Relaxed structures from a DFT study of N on O's site next to Si on Zn's site in ZnO (P63mc)

They can include metastable forms, forms that only their symmetry keeps from distorting, and reference structures, such as a clean host or a free molecule. Many lattices were held, and may come from another functional. Learned potentials proposed many of the starting structures, and made any amorphous part.

A supercell with the defect (1 N, 69 O, 1 Si and 69 Zn atoms, charge +1), relaxed in r2SCAN:
140
Lattice="0 11.2078 -5.2115 8.0885 -8.4059 -5.2115 -8.0885 -8.4059 -5.2115" pbc="T T T"
O -0.031 -3.717 -13.949
O 0 -9.347 -13.656
Zn 1.653 -4.689 -13.072
Zn 0.003 -7.483 -13.03
Zn -1.65 -4.677 -13.044
Zn -3.257 -1.857 -13.013
Zn 3.254 -1.864 -13.029
Zn -0.006 -1.835 -13.042
O -1.6 -10.315 -11.053
O -3.223 -7.476 -11.058
O -0.006 -7.478 -11.053
O -1.6 -4.656 -11.094
O 1.595 -4.653 -11.109
O -0.005 -1.883 -11.095
O 3.24 -1.847 -11.054
O -1.626 0.935 -11.05
O 1.617 0.936 -11.058
O 4.882 0.984 -11.05
O 1.592 -10.324 -11.048
O 3.225 -7.48 -11.043
O -3.241 -1.858 -11.047
O -4.883 0.961 -11.041
O -0.029 -13.354 -10.947
Si 0.031 -14.96 -10.427
Zn -1.655 -12.151 -10.413
Zn 1.659 -12.168 -10.421
Zn -0.003 -9.341 -10.418
Zn -1.617 -6.528 -10.426
Zn 1.61 -6.524 -10.441
Zn -3.229 -3.728 -10.429
Zn 0.001 -3.732 -10.406
Zn 3.225 -3.726 -10.45
Zn -4.86 -0.909 -10.417
Zn -1.617 -0.933 -10.42
Zn 1.609 -0.935 -10.433
Zn 4.859 -0.909 -10.433
Zn 6.512 1.849 -10.424
Zn -6.493 1.95 -10.441
Zn -3.247 1.876 -10.42
Zn -0.006 1.873 -10.425
Zn 3.23 1.869 -10.426
O -1.623 -12.15 -8.455
O 1.612 -12.158 -8.461
O -3.233 -9.341 -8.453
O 3.228 -9.347 -8.453
O -1.623 -6.534 -8.453
O 1.618 -6.532 -8.462
O -3.228 -3.738 -8.454
O 3.227 -3.733 -8.47
O 1.612 -0.938 -8.461
O 4.859 -0.928 -8.453
O 3.243 1.873 -8.453
O 6.481 1.884 -8.462
O 1.627 4.671 -8.455
O 4.856 4.68 -8.455
O -0.003 -9.343 -8.445
O -4.868 -6.553 -8.446
O 4.866 -6.548 -8.42
O -6.478 -3.754 -8.411
O 0 -3.731 -8.447
O 6.484 -3.749 -8.418
O -4.854 -0.939 -8.437
O -1.612 -0.937 -8.448
O -6.48 1.859 -8.439
O -3.239 1.869 -8.44
O -0.001 1.872 -8.447
O -4.846 4.683 -8.438
O -1.615 4.673 -8.446
Zn -4.857 -10.258 -7.811
Zn -1.626 -10.268 -7.813
Zn 1.613 -10.277 -7.823
Zn 4.851 -10.266 -7.823
Zn -3.243 -7.47 -7.816
Zn -0.003 -7.467 -7.828
Zn 3.223 -7.478 -7.836
Zn -4.834 -4.69 -7.824
Zn -1.614 -4.671 -7.81
Zn 1.615 -4.667 -7.819
Zn 4.835 -4.663 -7.843
Zn -6.469 -1.871 -7.821
Zn -3.231 -1.871 -7.814
Zn 0.001 -1.862 -7.798
Zn 3.234 -1.862 -7.831
Zn 6.468 -1.867 -7.825
Zn -4.853 0.933 -7.816
Zn -1.619 0.933 -7.821
Zn 1.618 0.932 -7.834
Zn 4.853 0.937 -7.819
Zn -3.225 3.738 -7.817
Zn 0.004 3.742 -7.823
Zn 3.225 3.733 -7.808
Zn -1.61 6.537 -7.811
Zn 1.622 6.535 -7.81
O 4.849 -4.669 -5.858
O 3.243 -1.863 -5.853
O 1.628 0.932 -5.862
O -3.27 -7.46 -5.834
O 0.001 -7.469 -5.846
O 3.276 -7.469 -5.85
N -6.673 -7.352 -5.758
O -4.836 -4.668 -5.845
O -1.609 -4.673 -5.837
O 1.626 -4.676 -5.845
O -3.233 -1.866 -5.832
O 0.005 -1.867 -5.824
O -1.623 0.93 -5.838
O -3.24 3.731 -5.828
O 0.004 3.745 -5.838
O 3.246 3.731 -5.833
O -1.621 6.537 -5.831
O 1.628 6.528 -5.831
O 0.006 9.327 -5.844
O 6.698 -7.304 -5.736
Zn 0.01 1.863 -5.253
Zn -4.929 -6.559 -5.231
Zn -1.634 -6.544 -5.217
Zn 1.624 -6.544 -5.222
Zn 4.838 -6.504 -5.205
Zn -3.22 -3.739 -5.209
Zn 0.008 -3.743 -5.207
Zn 3.223 -3.721 -5.213
Zn -4.867 -0.95 -5.223
Zn -1.614 -0.935 -5.201
Zn 1.628 -0.923 -5.204
Zn 4.864 -0.939 -5.218
Zn -3.24 1.86 -5.211
Zn 3.238 1.856 -5.208
Zn -1.619 4.668 -5.209
Zn 1.627 4.663 -5.199
Zn 0.009 7.461 -5.214
O 0.001 1.869 -3.275
O -3.226 -3.724 -3.229
O 0.007 -3.737 -3.23
O 3.234 -3.724 -3.236
O -1.609 -0.914 -3.2
O 1.623 -0.909 -3.232
Zn -1.591 0.952 -2.651
Zn 0.003 3.707 -2.654
Zn 0.023 -1.87 -2.612
Zn 1.603 0.945 -2.527
